Relaxed structures: CoAuSn2

In CoAuSn2, one Co atom in 9 was replaced by Fe, Ni or Ru. All runs used one cell of 36 atoms, in which the atoms and the lattice relaxed.

CoAuSn2 (P-3m1), relaxed in r2SCAN:
{"group": "P-3m1", "cell": {"a": 4.089, "c": 5.323}, "sites": [["Au", "1b", 0, 0, 0.5], ["Co", "1a", 0, 0, 0], ["Sn", "2d", "1/3", "2/3", 0.795]]}

CoAuSn2 (P-3m1), relaxed in HSE06:
{"group": "P-3m1", "cell": {"a": 4.063, "c": 5.34}, "sites": [["Au", "1b", 0, 0, 0.5], ["Co", "1a", 0, 0, 0], ["Sn", "2d", "1/3", "2/3", 0.7966]]}

Fe substituting for Co in CoAuSn2 (P-3m1), 1 in 9, spin-polarized, relaxed in r2SCAN:
{"group": "R-3m", "cell": {"a": 12.323, "c": 15.96}, "sites": [["Au", "3b", 0, 0, 0.5], ["Au", "6c", 0, 0, 0.1653], ["Au", "18g", 0, 0.3309, 0.5], ["Co", "6c", 0, 0, 0.3334], ["Co", "18f", 0, 0.3343, 0], ["Fe", "3a", 0, 0, 0], ["Sn", "18h", 0.1046, 0.5523, 0.5965], ["Sn", "18h", 0.1108, 0.2215, 0.265], ["Sn", "18h", 0.1108, 0.2216, 0.599]]}

Fe substituting for Co in CoAuSn2 (P-3m1), 1 in 9, spin-polarized, relaxed in PBEsol:
{"group": "R-3m", "cell": {"a": 12.22, "c": 15.866}, "sites": [["Au", "3b", 0, 0, 0.5], ["Au", "6c", 0, 0, 0.1664], ["Au", "18g", 0, 0.3327, 0.5], ["Co", "6c", 0, 0, 0.3337], ["Co", "18f", 0, 0.3336, 0], ["Fe", "3a", 0, 0, 0], ["Sn", "18h", 0.1093, 0.5546, 0.597], ["Sn", "18h", 0.1109, 0.2219, 0.2646], ["Sn", "18h", 0.111, 0.222, 0.5977]]}

Ni substituting for Co in CoAuSn2 (P-3m1), 1 in 9, relaxed in r2SCAN:
{"group": "R-3m", "cell": {"a": 12.291, "c": 15.933}, "sites": [["Au", "3b", 0, 0, 0.5], ["Au", "6c", 0, 0, 0.1655], ["Au", "18g", 0, 0.3322, 0.5], ["Co", "6c", 0, 0, 0.3327], ["Co", "18f", 0, 0.3334, 0], ["Ni", "3a", 0, 0, 0], ["Sn", "18h", 0.1085, 0.5543, 0.5977], ["Sn", "18h", 0.1109, 0.2219, 0.5988], ["Sn", "18h", 0.111, 0.5555, 0.9315]]}

Ni substituting for Co in CoAuSn2 (P-3m1), 1 in 9, relaxed in PBEsol:
{"group": "R-3m", "cell": {"a": 12.227, "c": 15.828}, "sites": [["Au", "3b", 0, 0, 0.5], ["Au", "6c", 0, 0, 0.1656], ["Au", "18g", 0, 0.3322, 0.5], ["Co", "6c", 0, 0, 0.3328], ["Co", "18f", 0, 0.3335, 0], ["Ni", "3a", 0, 0, 0], ["Sn", "18h", 0.1086, 0.5543, 0.597], ["Sn", "18h", 0.1109, 0.2218, 0.5981], ["Sn", "18h", 0.1111, 0.5555, 0.9308]]}

Ru substituting for Co in CoAuSn2 (P-3m1), 1 in 9, relaxed in r2SCAN:
{"group": "R-3m", "cell": {"a": 12.286, "c": 16.064}, "sites": [["Au", "3b", 0, 0, 0.5], ["Au", "6c", 0, 0, 0.1712], ["Au", "18g", 0, 0.3319, 0.5], ["Co", "6c", 0, 0, 0.3349], ["Co", "18f", 0, 0.3332, 0], ["Ru", "3a", 0, 0, 0], ["Sn", "18h", 0.1074, 0.5537, 0.5958], ["Sn", "18h", 0.1108, 0.5554, 0.9328], ["Sn", "18h", 0.1111, 0.5555, 0.265]]}

Ru substituting for Co in CoAuSn2 (P-3m1), 1 in 9, relaxed in PBEsol:
{"group": "R-3m", "cell": {"a": 12.222, "c": 15.956}, "sites": [["Au", "3b", 0, 0, 0.5], ["Au", "6c", 0, 0, 0.1709], ["Au", "18g", 0, 0.3317, 0.5], ["Co", "6c", 0, 0, 0.3348], ["Co", "18f", 0, 0.3333, 0], ["Ru", "3a", 0, 0, 0], ["Sn", "18h", 0.1073, 0.5537, 0.5952], ["Sn", "18h", 0.1108, 0.5554, 0.9321], ["Sn", "18h", 0.1111, 0.2222, 0.5976]]}

Ru substituting for Co in CoAuSn2 (P-3m1), 1 in 9, relaxed in HSE06:
{"group": "R-3m", "cell": {"a": 12.208, "c": 16.113}, "sites": [["Au", "3b", 0, 0, 0.5], ["Au", "6c", 0, 0, 0.171], ["Au", "18g", 0, 0.3317, 0.5], ["Co", "6c", 0, 0, 0.3348], ["Co", "18f", 0, 0.3333, 0], ["Ru", "3a", 0, 0, 0], ["Sn", "18h", 0.1075, 0.5537, 0.5961], ["Sn", "18h", 0.1108, 0.5554, 0.9332], ["Sn", "18h", 0.1111, 0.2221, 0.5988]]}
